Relaxed point defects in Se2O5 (P21/c)

Each is one defect in a periodic cell, named by the atoms that it adds and removes. Nearby atoms may have rearranged, and its site needn't be the most stable one. Unless it was free, the lattice is the bulk crystal's, which may come from another functional.

P in place of one Se atom (O80PSe31, charge -1), loosely relaxed in r2SCAN+rVV10:
112
Lattice="8.9885 -6.9557 -0.0303 8.9885 6.9557 -0.0303 -0.5154 0 13.5801" pbc="T T T"
O 14.374 1.079 0.445
O 9.816 -5.644 0.472
O 5.436 1.047 0.485
O 9.853 1.063 0.482
O 8.068 -4.161 1.646
O 3.553 2.749 1.611
O 7.937 2.71 1.622
O 12.473 2.742 1.603
P 8.923 -5.39 1.677
Se 4.466 1.425 1.725
Se 8.823 1.363 1.707
Se 13.408 1.431 1.695
Se 8.246 -1.954 1.812
Se 12.725 -1.703 1.83
O 9.827 5.317 1.807
Se 8.231 5.488 1.795
O 9.846 -1.912 1.854
O 5.314 -1.782 1.903
Se 3.715 -1.701 1.86
O 14.327 -1.736 1.866
O 16.928 0.335 1.872
O 7.846 0.042 2.084
O 3.363 0.149 2.093
O 12.325 0.137 2.062
O 9.905 -5.429 2.926
O 14.477 1.463 3.049
O 5.521 1.462 3.091
O 9.93 1.459 3.074
O 7.726 -2.113 3.623
O 12.231 -1.994 3.638
O 3.21 -1.983 3.672
O 7.746 5.219 3.679
O 9.789 3.642 4.535
O 9.901 -3.364 4.612
O 5.346 -3.346 4.635
O 5.391 3.621 4.648
Se 9.504 -5.25 4.721
O 7.9 -5.296 4.779
O 3.409 1.715 4.836
O 7.826 1.716 4.831
O 12.382 1.691 4.829
Se 9.43 1.791 4.82
Se 5.01 1.77 4.887
Se 13.983 1.764 4.856
Se 4.271 -2.055 5.029
Se 8.801 -2.106 4.978
Se 13.291 -2.05 5
Se 8.804 4.983 4.997
O 9.687 -0.759 5.062
O 14.217 -0.734 5.123
O 5.214 -0.751 5.15
O 0.845 -0.734 5.195
O 7.83 -2.461 6.23
O 12.314 -2.419 6.237
O 3.304 -2.429 6.274
O 7.851 4.622 6.262
O 14.148 2.402 7.247
O 9.732 -4.674 7.26
O 5.165 2.402 7.283
O 9.656 2.407 7.295
O 7.783 -6.252 8.41
O 3.268 0.726 8.429
O 12.247 0.737 8.401
Se 8.802 -4.99 8.549
O 7.728 0.772 8.464
Se 4.193 2.043 8.528
Se 13.183 2.047 8.495
Se 8.674 2.075 8.537
Se 8.018 -1.885 8.587
O 9.619 -1.769 8.618
Se 12.474 -1.781 8.615
Se 8.03 5.246 8.63
Se 3.487 -1.777 8.655
O 5.088 -1.722 8.697
O 14.074 -1.714 8.665
O 9.631 5.276 8.678
O 7.65 -3.666 8.795
O 12.099 -3.621 8.868
O 12.099 3.339 8.869
O 7.625 3.403 8.892
O 9.722 -4.996 9.938
O 5.249 2.006 9.892
O 9.715 2.03 9.919
O 14.239 2.009 9.861
O 7.502 -1.586 10.43
O 11.95 -1.483 10.418
O 2.97 -1.483 10.466
O 7.517 5.558 10.45
O 5.118 -0.142 11.436
O 9.569 -0.147 11.417
O 14.078 -0.13 11.401
O 12.109 1.777 11.612
O 0.608 -0.119 11.696
Se 4.746 1.705 11.699
Se 9.195 1.682 11.714
Se 13.709 1.713 11.664
O 3.145 1.765 11.674
O 7.593 1.756 11.661
Se 8.527 -1.477 11.794
Se 4.039 -1.432 11.819
Se 13.008 -1.43 11.779
O 7.613 -5.149 11.863
O 4.968 -2.747 11.924
O 9.528 -2.74 11.94
O 13.95 -2.736 11.883
Se 8.504 5.522 11.855
Se 9.204 -5.242 12.009
O 9.438 4.21 11.957
O 7.534 -1.152 13.031
O 12.04 -1.069 13.025
O 3.073 -1.073 13.067
O 7.45 5.832 13.052

P in place of one Se atom (O80PSe31, charge +1), loosely relaxed in r2SCAN+rVV10:
112
Lattice="8.9885 -6.9557 -0.0303 8.9885 6.9557 -0.0303 -0.5154 0 13.5801" pbc="T T T"
O 14.359 1.097 0.44
O 5.499 1.051 0.499
O 9.848 1.423 0.472
O 7.836 -3.897 0.91
Se 8.791 -5.171 1.155
O 17.098 0.361 1.442
O 3.632 2.783 1.599
Se 8.207 -1.57 1.737
O 9.804 -1.65 1.713
Se 4.516 1.442 1.725
Se 13.42 1.446 1.711
O 12.503 2.773 1.669
Se 3.78 -1.676 1.85
Se 12.768 -1.685 1.825
Se 8.975 1.575 1.813
O 7.883 2.871 1.827
O 9.867 4.881 1.844
O 5.382 -1.717 1.868
O 14.371 -1.701 1.853
Se 8.271 4.85 1.883
O 12.33 0.149 2.053
O 3.374 0.18 2.054
O 7.896 0.304 2.155
O 9.985 -4.822 2.319
O 14.512 1.442 3.049
O 5.535 1.453 3.114
O 10.045 1.65 3.102
O 7.795 -2.081 3.579
O 12.281 -1.966 3.649
O 3.299 -1.938 3.668
O 7.855 5.004 3.684
Se 9.643 -5.072 4.279
O 8.056 -5.212 4.398
O 5.413 -3.347 4.621
O 9.999 -3.326 4.616
O 5.409 3.617 4.665
O 3.415 1.718 4.842
O 9.97 3.649 4.754
O 12.432 1.701 4.857
Se 5.016 1.783 4.916
O 7.95 1.783 4.941
Se 14.032 1.773 4.867
Se 8.803 -2.055 4.962
Se 4.371 -2.026 5.019
Se 13.327 -2.028 5.014
Se 9.547 1.817 5.021
O 0.856 -0.663 5.139
O 5.344 -0.742 5.119
O 9.712 -0.727 5.059
O 14.289 -0.737 5.131
Se 8.923 4.978 5.064
O 7.926 -2.522 6.231
O 12.342 -2.384 6.248
O 3.398 -2.376 6.264
O 7.89 4.675 6.28
O 9.713 2.368 7.187
O 5.162 2.4 7.263
O 14.211 2.361 7.268
O 9.769 -4.704 7.995
O 7.775 0.653 8.209
O 12.215 0.726 8.3
O 3.282 0.713 8.413
Se 8.69 1.965 8.401
Se 4.215 2.024 8.526
Se 13.174 2.013 8.469
Se 12.473 -1.796 8.638
Se 7.958 5.096 8.591
Se 3.515 -1.786 8.656
O 5.114 -1.738 8.728
O 14.073 -1.699 8.694
O 7.581 3.255 8.684
O 9.549 5.187 8.702
Se 7.964 -1.806 8.793
O 9.559 -1.725 8.824
O 12.106 3.329 8.819
O 12.138 -3.634 8.905
O 16.713 0.664 9.015
Se 8.637 -4.965 9.08
O 7.586 -3.636 9.308
O 9.74 1.923 9.748
O 14.174 1.927 9.862
O 5.282 1.961 9.871
O 2.957 -1.49 10.448
O 11.91 -1.497 10.432
O 7.419 -1.291 10.502
O 7.37 5.166 10.459
O 9.429 -4.978 10.75
O 5.091 -0.159 11.456
O 14.037 -0.193 11.476
O 9.593 -0.107 11.538
O 3.126 1.736 11.645
Se 9.264 1.742 11.607
O 12.021 1.687 11.582
O 7.665 1.867 11.572
O 0.287 -0.263 11.675
Se 4.722 1.688 11.691
Se 13.623 1.656 11.667
O 9.612 4.116 11.735
Se 12.945 -1.479 11.81
Se 4.006 -1.445 11.819
Se 8.389 5.167 11.803
P 8.693 -5.75 11.918
O 4.933 -2.76 11.938
O 13.873 -2.795 11.908
Se 8.444 -1.335 11.912
O 7.247 -5.635 12.002
O 9.238 -2.705 12.088
O 3.021 -1.083 13.058
O 11.965 -1.138 13.057
O 7.452 -0.833 13.113
O 7.44 5.205 13.104
O 9.402 -5.355 13.3

P in place of one Se atom (O80PSe31, atomic moments summing to 0.9 μB), loosely relaxed in r2SCAN+rVV10:
112
Lattice="8.9885 -6.9557 -0.0303 8.9885 6.9557 -0.0303 -0.5154 0 13.5801" pbc="T T T"
O 5.4 1.115 0.492
O 9.884 1.118 0.486
O 14.426 1.075 0.452
O 9.787 -5.632 0.635
O 12.527 2.746 1.604
O 8.085 -4.363 1.668
Se 4.422 1.435 1.743
Se 8.907 1.424 1.74
Se 13.46 1.433 1.702
O 7.949 2.719 1.691
O 3.499 2.756 1.695
Se 8.254 -1.727 1.844
Se 12.747 -1.7 1.844
P 8.93 -5.606 1.877
O 9.855 -1.774 1.874
O 14.348 -1.763 1.88
Se 3.742 -1.705 1.864
O 5.344 -1.727 1.911
O 9.855 5.129 1.893
Se 8.257 5.262 1.863
O 3.312 0.139 2.025
O 16.974 0.13 2.025
O 7.839 0.101 2.061
O 12.373 0.146 2.069
O 9.876 -5.539 3.119
O 5.465 1.396 3.116
O 9.969 1.429 3.102
O 14.524 1.477 3.06
O 7.745 -2.045 3.64
O 12.227 -1.97 3.643
O 3.233 -1.952 3.681
O 7.731 5.001 3.682
O 9.866 -3.392 4.626
O 5.354 -3.345 4.638
O 5.35 3.588 4.629
O 9.832 3.582 4.631
O 12.388 1.686 4.812
O 7.871 -5.29 4.933
Se 9.475 -5.251 4.898
O 3.369 1.683 4.893
Se 4.97 1.745 4.916
O 7.864 1.671 4.872
Se 9.464 1.741 4.9
Se 13.987 1.766 4.869
Se 8.801 -2.099 5.012
Se 13.292 -2.056 5
Se 4.286 -2.05 5.043
Se 8.78 4.889 5.04
O 9.725 -0.781 5.122
O 14.242 -0.758 5.119
O 5.235 -0.752 5.191
O 9.743 6.177 5.185
O 12.312 -2.412 6.24
O 3.303 -2.429 6.273
O 7.816 -2.447 6.25
O 7.797 4.522 6.276
O 14.153 2.432 7.239
O 9.685 -4.496 7.3
O 5.164 2.424 7.28
O 9.645 2.441 7.27
O 7.734 -6.181 8.343
O 12.228 0.753 8.33
O 3.24 0.75 8.376
O 7.702 0.781 8.351
Se 8.687 -4.889 8.505
Se 4.182 2.053 8.514
Se 8.665 2.068 8.503
Se 13.171 2.055 8.472
Se 3.492 -1.761 8.638
Se 12.487 -1.754 8.61
Se 7.99 -1.733 8.611
O 9.588 -1.63 8.643
Se 8.001 5.217 8.625
O 9.601 5.282 8.65
O 5.092 -1.697 8.674
O 14.087 -1.686 8.651
O 12.112 -3.601 8.884
O 7.625 3.381 8.935
O 12.105 3.352 8.875
O 7.659 -3.583 8.965
O 14.226 1.965 9.832
O 9.741 -5.049 9.88
O 9.726 1.947 9.857
O 5.236 1.965 9.877
O 2.977 -1.446 10.441
O 7.468 -1.376 10.395
O 11.966 -1.441 10.404
O 7.495 5.587 10.423
O 14.105 -0.139 11.434
O 5.109 -0.137 11.483
O 9.613 -0.125 11.491
O 7.61 -5.21 11.607
O 0.643 -0.126 11.609
Se 13.718 1.701 11.645
O 3.115 1.759 11.646
O 7.609 1.756 11.628
O 12.116 1.756 11.616
Se 9.213 -5.237 11.666
Se 4.716 1.706 11.686
Se 9.21 1.712 11.67
O 9.462 -2.741 11.764
O 13.96 -2.748 11.834
Se 4.033 -1.445 11.804
Se 8.521 -1.431 11.763
Se 13.021 -1.438 11.771
O 9.464 4.209 11.821
Se 8.528 5.522 11.799
O 4.98 -2.75 11.862
O 7.548 -1.155 13.026
O 12.048 -1.111 13.023
O 3.061 -1.134 13.061
O 7.546 5.806 13.057

N in place of one Se atom (NO80Se31, charge -1), loosely relaxed in r2SCAN+rVV10:
112
Lattice="8.9885 -6.9557 -0.0303 8.9885 6.9557 -0.0303 -0.5154 0 13.5801" pbc="T T T"
O 10.249 -4.779 0.342
O 14.365 1.251 0.433
O 5.517 1.08 0.55
O 9.913 1.104 0.623
O 8.411 -6.017 0.673
N 9.682 -5.366 1.217
Se 8.278 5.304 1.389
O 9.889 5.317 1.423
O 16.798 0.169 1.632
Se 13.4 1.497 1.709
O 12.436 2.792 1.695
Se 12.78 -1.672 1.844
Se 4.561 1.434 1.806
O 7.94 2.664 1.803
O 3.703 2.796 1.77
O 9.888 -1.901 1.94
Se 3.724 -1.662 1.886
O 5.325 -1.749 1.935
O 14.379 -1.683 1.892
Se 8.95 1.415 1.883
Se 8.289 -1.749 1.968
O 3.379 0.194 2.063
O 12.358 0.174 2.061
O 7.927 0.036 2.271
O 9.885 -5.495 2.397
O 14.505 1.507 3.04
O 5.566 1.346 3.201
O 9.996 1.481 3.234
O 12.244 -1.954 3.637
O 7.826 -2.196 3.74
O 3.209 -1.906 3.706
O 7.808 5.116 3.761
O 5.334 -3.333 4.619
O 5.349 3.59 4.636
O 7.877 -5.331 4.836
O 9.951 -3.499 4.822
O 12.403 1.669 4.832
Se 14.001 1.766 4.848
O 3.411 1.646 4.902
O 9.796 3.597 4.857
Se 13.298 -2.045 5.005
Se 5.008 1.746 4.975
O 7.852 1.663 4.998
Se 9.464 -5.366 5.143
Se 8.89 -2.188 5.125
Se 4.285 -2.035 5.054
O 9.764 -0.834 5.146
O 14.249 -0.747 5.116
Se 9.45 1.804 5.062
Se 8.665 4.931 5.134
O 5.259 -0.755 5.194
O 9.686 6.146 5.493
O 3.315 -2.402 6.295
O 12.324 -2.388 6.25
O 7.944 -2.524 6.398
O 7.697 4.455 6.399
O 9.538 -5.247 6.938
O 14.122 2.502 7.223
O 16.333 0.134 7.348
O 5.057 2.416 7.337
O 9.582 2.203 7.399
Se 7.917 -5.353 7.824
O 12.248 0.78 8.329
Se 13.143 2.113 8.461
Se 7.919 5.133 8.509
O 9.516 5.21 8.535
O 7.565 0.675 8.586
O 3.152 0.785 8.552
Se 8.562 1.947 8.637
Se 4.086 2.102 8.593
Se 3.441 -1.701 8.667
Se 12.439 -1.704 8.653
O 14.039 -1.729 8.705
O 5.039 -1.635 8.712
O 9.776 -1.069 8.804
O 11.973 -3.564 8.887
Se 8.299 -1.713 8.915
O 7.55 3.269 8.948
O 12.066 3.378 8.881
O 8.685 -5.887 9.332
O 8.753 -3.403 9.295
O 14.269 2.037 9.771
O 5.158 2.113 9.942
O 9.672 1.955 9.978
O 2.918 -1.432 10.468
O 11.964 -1.373 10.457
O 7.5 5.499 10.506
O 7.633 -1.321 10.649
Se 8.937 -4.642 10.699
O 7.501 -4.604 11.415
O 5.064 -0.071 11.427
O 14.153 -0.067 11.413
O 12.165 1.833 11.543
Se 13.764 1.788 11.615
O 9.696 0.014 11.741
Se 4.689 1.778 11.742
Se 4.012 -1.379 11.808
Se 13.057 -1.348 11.797
O 3.091 1.847 11.752
O 7.627 1.881 11.805
Se 9.23 1.908 11.797
Se 8.578 5.556 11.805
O 4.969 -2.68 11.865
O 13.945 -2.689 11.89
O 0.408 -0.007 11.907
O 9.535 4.224 11.868
Se 8.651 -1.289 12.04
O 9.588 -2.605 12.116
O 3.072 -1.054 13.081
O 12.128 -0.956 13.06
O 7.402 5.433 13.089
O 7.593 -1.025 13.248

N in place of one Se atom (NO80Se31, charge +1), loosely relaxed in r2SCAN+rVV10:
112
Lattice="8.9885 -6.9557 -0.0303 8.9885 6.9557 -0.0303 -0.5154 0 13.5801" pbc="T T T"
O 5.496 1.107 0.521
O 9.904 1.084 0.498
O 14.397 1.179 0.473
O 10.214 -4.896 0.583
O 8.394 -6.075 1.063
N 9.675 -5.424 1.518
O 12.444 2.784 1.639
Se 13.407 1.49 1.719
O 7.972 2.7 1.719
O 9.844 -1.891 1.82
Se 8.251 -1.723 1.809
Se 4.541 1.443 1.786
Se 8.951 1.423 1.761
O 3.675 2.8 1.773
O 9.818 5.316 1.836
Se 3.735 -1.661 1.887
O 5.336 -1.734 1.927
Se 12.777 -1.669 1.861
O 14.378 -1.683 1.919
Se 8.212 5.287 1.898
O 3.359 0.191 2.014
O 7.891 0.064 2.091
O 12.351 0.171 2.061
O 16.802 0.203 2.081
O 9.953 -5.472 2.686
O 10.002 1.461 3.118
O 14.466 1.539 3.083
O 5.535 1.337 3.184
O 7.751 -2.124 3.611
O 3.223 -1.875 3.725
O 12.23 -1.942 3.652
O 7.729 5.133 3.74
O 5.343 3.589 4.626
O 9.814 3.663 4.627
O 5.314 -3.316 4.686
O 9.844 -3.402 4.76
O 12.335 1.716 4.844
O 3.381 1.679 4.905
O 7.885 1.695 4.883
Se 9.481 1.815 4.921
Se 13.934 1.8 4.899
Se 13.287 -2.055 5.014
Se 8.772 -2.022 4.992
O 9.745 -0.745 5.001
Se 4.981 1.749 4.97
O 7.877 -5.22 5.097
Se 4.258 -2.007 5.09
Se 8.766 4.956 5.095
O 14.228 -0.754 5.167
Se 9.452 -5.109 5.31
O 5.236 -0.734 5.274
O 0.72 -0.712 5.378
O 12.293 -2.432 6.238
O 3.259 -2.394 6.309
O 7.807 -2.316 6.256
O 7.763 4.506 6.296
O 9.631 -4.532 7.194
O 14.123 2.462 7.243
O 9.624 2.422 7.293
O 5.166 2.454 7.3
O 16.582 0.769 7.983
O 3.214 0.766 8.32
O 12.21 0.768 8.335
Se 8.532 -4.941 8.423
O 7.678 0.757 8.364
Se 4.164 2.058 8.512
Se 8.66 2.05 8.537
Se 13.152 2.07 8.482
Se 3.474 -1.747 8.642
Se 12.48 -1.744 8.604
O 14.081 -1.693 8.649
Se 7.981 -1.554 8.616
O 9.576 -1.515 8.618
Se 7.949 5.197 8.565
O 9.544 5.308 8.58
O 5.075 -1.678 8.679
O 7.681 -3.602 8.928
O 12.088 -3.598 8.891
O 12.088 3.37 8.892
O 7.621 3.35 8.979
O 9.636 -5.34 9.672
O 14.217 1.975 9.83
O 5.204 1.928 9.877
O 9.723 1.888 9.868
O 11.97 -1.418 10.394
O 7.495 -1.328 10.389
O 7.495 5.671 10.377
O 2.966 -1.42 10.462
O 14.108 -0.128 11.445
O 5.11 -0.146 11.521
O 9.661 -0.139 11.534
Se 9.202 -5.298 11.553
O 7.604 -5.199 11.573
O 12.097 1.753 11.612
O 9.465 -2.767 11.701
O 3.102 1.738 11.686
Se 4.706 1.685 11.7
O 7.621 1.717 11.671
Se 9.221 1.699 11.71
Se 13.698 1.704 11.653
O 9.41 4.19 11.732
O 13.965 -2.751 11.773
Se 4.016 -1.45 11.824
Se 8.562 -1.437 11.768
Se 13.031 -1.438 11.761
O 0.584 -0.143 11.797
Se 8.437 5.474 11.799
O 4.966 -2.754 11.871
O 7.568 -1.194 13.022
O 12.066 -1.134 13.024
O 7.415 5.641 13.038
O 3.052 -1.146 13.091

N in place of one Se atom (NO80Se31, charge +3), loosely relaxed in r2SCAN+rVV10:
112
Lattice="8.9885 -6.9557 -0.0303 8.9885 6.9557 -0.0303 -0.5154 0 13.5801" pbc="T T T"
O 10.018 1.013 0.487
O 5.394 1.222 0.484
O 12.744 2.519 0.811
O 9.109 -6.322 0.896
O 14.922 1.003 0.925
O 12.312 -4.214 1.523
O 7.992 2.613 1.493
Se 4.412 1.5 1.737
Se 8.258 4.505 1.699
O 9.844 4.712 1.742
O 14.341 -2.197 1.771
Se 12.749 -2.083 1.762
O 9.848 -1.945 1.767
Se 3.816 -1.681 1.78
O 5.415 -1.687 1.793
Se 8.263 -1.733 1.81
Se 9.135 1.361 1.782
Se 13.43 1.45 1.806
N 9.032 -5.774 1.944
O 15.804 0.147 1.94
O 3.343 0.166 2.045
O 8.019 0.124 2.221
O 12.58 0.105 2.216
O 9.73 -5.084 2.628
O 16.52 0.919 2.682
O 5.403 1.699 3.077
O 10.08 1.762 3.074
O 14.092 2.206 3.142
O 12.248 -2.223 3.538
O 7.756 4.549 3.489
O 7.821 -2.175 3.596
O 3.352 -2.085 3.601
O 9.564 6.34 4.549
O 14.189 -0.609 4.72
O 9.784 -0.642 4.788
O 5.413 3.705 4.847
Se 8.778 4.973 4.848
O 9.919 -3.298 4.938
Se 13.294 -1.932 4.909
O 5.268 -0.553 4.884
O 9.966 3.71 4.889
Se 8.821 -1.915 4.986
Se 4.286 -1.826 5.022
O 7.934 1.84 4.997
O 3.354 1.855 5.005
Se 4.954 1.898 5.043
O 5.396 -3.159 5.095
Se 9.523 1.911 5.135
O 12.289 1.97 5.243
Se 13.886 2.015 5.167
O 7.869 -5.04 5.337
Se 9.454 -4.963 5.513
O 7.783 4.848 6.115
O 12.299 -2.078 6.174
O 7.848 -2.043 6.265
O 3.23 -1.906 6.25
O 5.165 2.415 7.256
O 9.66 2.43 7.257
O 14.2 2.463 7.33
O 9.661 -4.391 7.369
O 7.694 -6.162 8.146
O 3.174 0.768 8.265
O 7.68 0.763 8.268
O 12.217 0.782 8.32
Se 4.163 2.038 8.493
Se 8.657 2.05 8.502
Se 13.139 2.089 8.523
Se 8.017 5.273 8.51
O 9.611 5.365 8.469
Se 8.552 -4.871 8.577
Se 12.529 -1.708 8.602
Se 3.516 -1.602 8.632
O 14.127 -1.642 8.601
O 5.113 -1.529 8.628
Se 8.003 -1.491 8.674
O 9.598 -1.473 8.695
O 12.138 -3.598 8.863
O 7.664 3.366 8.905
O 12.154 3.405 8.923
O 7.654 -3.563 9.036
O 9.695 -5.22 9.824
O 5.227 1.832 9.815
O 9.753 1.805 9.787
O 14.257 1.911 9.857
O 7.591 5.681 10.293
O 12.047 -1.401 10.392
O 3.034 -1.296 10.433
O 7.504 -1.261 10.437
O 9.605 4.143 11.417
O 14.206 -0.164 11.513
O 12.097 1.622 11.502
O 9.715 -0.167 11.556
O 5.181 -0.149 11.622
Se 13.695 1.664 11.607
O 7.622 -5.297 11.679
Se 9.223 -5.338 11.662
Se 13.12 -1.486 11.747
O 3.139 1.723 11.651
Se 4.74 1.681 11.685
O 7.707 1.748 11.664
Se 9.307 1.686 11.652
O 5.054 4.15 11.729
Se 8.599 5.379 11.666
O 4.978 -2.779 11.761
O 9.413 -2.791 11.771
Se 4.068 -1.45 11.806
Se 8.572 -1.42 11.812
O 0.666 -0.189 11.755
O 7.603 5.357 12.934
O 12.177 -1.208 13.036
O 3.07 -1.212 13.068
O 7.588 -1.126 13.069

N in place of one Se atom (NO80Se31, atomic moments summing to 0.9 μB), loosely relaxed in r2SCAN+rVV10:
112
Lattice="8.9885 -6.9557 -0.0303 8.9885 6.9557 -0.0303 -0.5154 0 13.5801" pbc="T T T"
O 14.433 1.131 0.442
O 9.912 1.175 0.416
O 5.386 1.119 0.472
O 9.762 -4.958 0.895
O 7.922 2.776 1.531
O 12.524 2.762 1.639
Se 4.432 1.44 1.74
Se 13.459 1.449 1.697
Se 8.903 1.508 1.651
O 3.516 2.767 1.712
Se 12.75 -1.698 1.822
O 14.348 -1.775 1.855
Se 3.734 -1.683 1.874
O 5.337 -1.709 1.915
O 9.853 -1.672 1.91
Se 8.249 -1.631 1.874
O 7.814 0.178 1.92
O 9.892 5.117 1.882
Se 8.287 5.416 1.898
N 9.291 -4.802 1.994
O 16.829 0.032 2.015
O 12.374 0.15 2.024
O 3.305 0.154 2.015
O 8.288 -4.143 2.291
O 9.955 -5.437 2.999
O 9.932 1.496 3.019
O 5.474 1.388 3.108
O 14.522 1.456 3.059
O 12.229 -1.951 3.641
O 7.742 4.785 3.647
O 3.231 -1.916 3.696
O 7.74 -1.775 3.718
O 5.351 -3.339 4.599
O 9.813 -3.326 4.609
O 5.338 3.578 4.624
O 9.899 3.578 4.731
O 12.396 1.673 4.804
O 7.849 -5.25 4.925
Se 9.441 -5.16 4.874
O 3.369 1.674 4.879
Se 4.97 1.742 4.917
O 7.887 1.697 4.882
Se 9.489 1.752 4.891
Se 13.995 1.76 4.85
Se 4.294 -2.051 5.047
Se 13.287 -2.056 4.994
Se 8.77 4.864 5.01
Se 8.781 -2.011 5.062
O 14.257 -0.773 5.125
O 9.677 6.196 5.067
O 5.238 -0.753 5.226
O 9.764 -0.75 5.288
O 12.305 -2.42 6.231
O 3.313 -2.452 6.272
O 7.784 -2.44 6.266
O 7.799 4.529 6.269
O 9.67 2.326 7.22
O 14.169 2.427 7.229
O 9.666 -4.512 7.304
O 5.147 2.405 7.261
O 7.679 0.714 8.294
O 12.241 0.728 8.289
O 16.69 0.743 8.262
O 3.221 0.728 8.355
Se 13.179 2.032 8.45
Se 8.651 -4.925 8.497
Se 4.166 2.029 8.496
Se 8.679 1.976 8.459
Se 3.481 -1.794 8.624
Se 12.476 -1.776 8.583
Se 7.969 -1.746 8.603
O 14.077 -1.717 8.625
O 9.567 -1.641 8.628
Se 7.993 5.137 8.574
O 9.592 5.224 8.598
O 5.082 -1.722 8.678
O 7.63 3.309 8.836
O 12.099 -3.621 8.867
O 12.1 3.322 8.854
O 7.658 -3.614 8.988
O 9.704 1.864 9.814
O 14.221 1.939 9.815
O 9.722 -5.142 9.861
O 5.223 1.937 9.854
O 2.964 -1.483 10.434
O 7.478 -1.387 10.396
O 11.971 -1.446 10.386
O 7.508 5.469 10.413
O 14.119 -0.17 11.433
O 5.1 -0.166 11.469
O 9.626 -0.186 11.531
O 7.573 -5.275 11.598
Se 9.174 -5.322 11.63
O 0.618 -0.205 11.641
O 3.1 1.726 11.625
O 12.113 1.715 11.603
Se 13.715 1.668 11.636
O 9.469 -2.813 11.696
Se 9.213 1.647 11.697
Se 4.701 1.672 11.668
O 7.614 1.699 11.66
Se 4.018 -1.471 11.798
Se 8.534 -1.504 11.757
Se 13.022 -1.463 11.753
O 4.957 4.172 11.833
Se 8.504 5.427 11.807
O 4.963 -2.777 11.862
O 9.471 4.134 11.858
O 7.563 -1.27 13.031
O 12.055 -1.136 13.011
O 3.053 -1.146 13.056
O 7.507 5.711 13.054

N in place of one Se atom (NO80Se31, charge +2, atomic moments summing to 0.8 μB), loosely relaxed in r2SCAN+rVV10:
112
Lattice="8.9885 -6.9557 -0.0303 8.9885 6.9557 -0.0303 -0.5154 0 13.5801" pbc="T T T"
O 10.195 -4.474 0.539
O 14.456 1.208 0.506
O 9.912 1.269 0.503
O 5.506 1.153 0.551
O 8.368 -6.13 1.136
N 9.774 -5.032 1.498
O 12.511 2.785 1.732
O 9.818 -1.841 1.832
Se 8.226 -1.671 1.821
Se 4.529 1.442 1.809
Se 9.035 1.445 1.836
Se 13.459 1.478 1.754
O 7.913 2.71 1.806
O 3.645 2.791 1.806
Se 3.765 -1.672 1.895
O 5.368 -1.7 1.941
Se 12.79 -1.67 1.852
O 14.393 -1.69 1.911
Se 8.191 4.697 1.902
O 9.782 4.845 1.918
O 3.343 0.183 1.982
O 12.362 0.165 2.007
O 7.905 0.163 2.099
O 17.075 0.275 2.193
O 10.039 -5.11 2.655
O 14.499 1.435 3.13
O 5.504 1.311 3.213
O 10.045 1.537 3.157
O 7.761 -2.074 3.613
O 3.253 -1.863 3.716
O 12.241 -1.909 3.656
O 7.69 4.765 3.669
O 5.295 3.557 4.637
O 5.316 -3.353 4.657
O 9.845 -3.364 4.815
O 9.884 3.612 4.794
O 3.34 1.639 4.94
O 12.352 1.668 4.884
Se 13.95 1.763 4.943
Se 13.281 -2.054 5.024
Se 8.761 -1.994 5.021
O 9.739 -0.717 5.015
Se 4.938 1.73 5.008
O 7.917 1.702 4.99
O 7.866 -5.182 5.126
Se 4.292 -2.028 5.083
Se 9.508 1.8 5.108
Se 8.737 4.876 5.068
O 9.58 6.239 5.076
O 14.275 -0.79 5.17
O 5.281 -0.764 5.262
Se 9.434 -5.058 5.385
O 12.273 -2.396 6.247
O 3.275 -2.388 6.293
O 7.767 -2.273 6.261
O 7.723 4.527 6.281
O 9.569 -4.454 7.233
O 14.124 2.498 7.243
O 5.131 2.476 7.296
O 9.607 2.455 7.266
O 16.538 0.791 7.975
O 7.621 0.782 8.229
O 12.177 0.795 8.241
O 3.165 0.798 8.3
Se 8.456 -4.913 8.449
Se 4.129 2.077 8.512
Se 8.609 2.054 8.496
Se 13.135 2.077 8.461
O 9.521 5.381 8.521
Se 3.481 -1.719 8.635
Se 12.476 -1.713 8.6
O 14.076 -1.656 8.624
Se 7.939 -1.503 8.603
O 9.535 -1.468 8.582
Se 7.928 5.253 8.576
O 5.081 -1.631 8.658
O 12.08 -3.569 8.914
O 12.108 3.384 8.925
O 7.63 -3.576 8.972
O 7.63 3.358 8.988
O 9.601 -5.343 9.656
O 9.696 1.768 9.785
O 14.195 1.886 9.805
O 5.182 1.901 9.863
O 2.98 -1.362 10.428
O 11.983 -1.355 10.387
O 7.489 -1.244 10.376
O 7.519 5.687 10.368
Se 9.211 -5.318 11.524
O 14.14 -0.149 11.518
O 9.519 4.15 11.506
O 7.614 -5.251 11.596
O 9.451 -2.795 11.558
O 9.678 -0.162 11.601
O 5.128 -0.147 11.553
O 7.644 1.724 11.642
Se 9.244 1.685 11.643
O 12.097 1.709 11.618
Se 13.699 1.681 11.642
Se 8.568 -1.462 11.733
O 3.099 1.718 11.693
Se 4.703 1.681 11.695
O 4.976 4.18 11.749
Se 8.538 5.41 11.74
O 4.979 -2.769 11.758
Se 4.033 -1.463 11.792
Se 13.038 -1.457 11.753
O 0.624 -0.17 11.778
O 7.589 -1.288 13.014
O 12.069 -1.2 13.024
O 7.575 5.438 13.034
O 3.068 -1.218 13.069
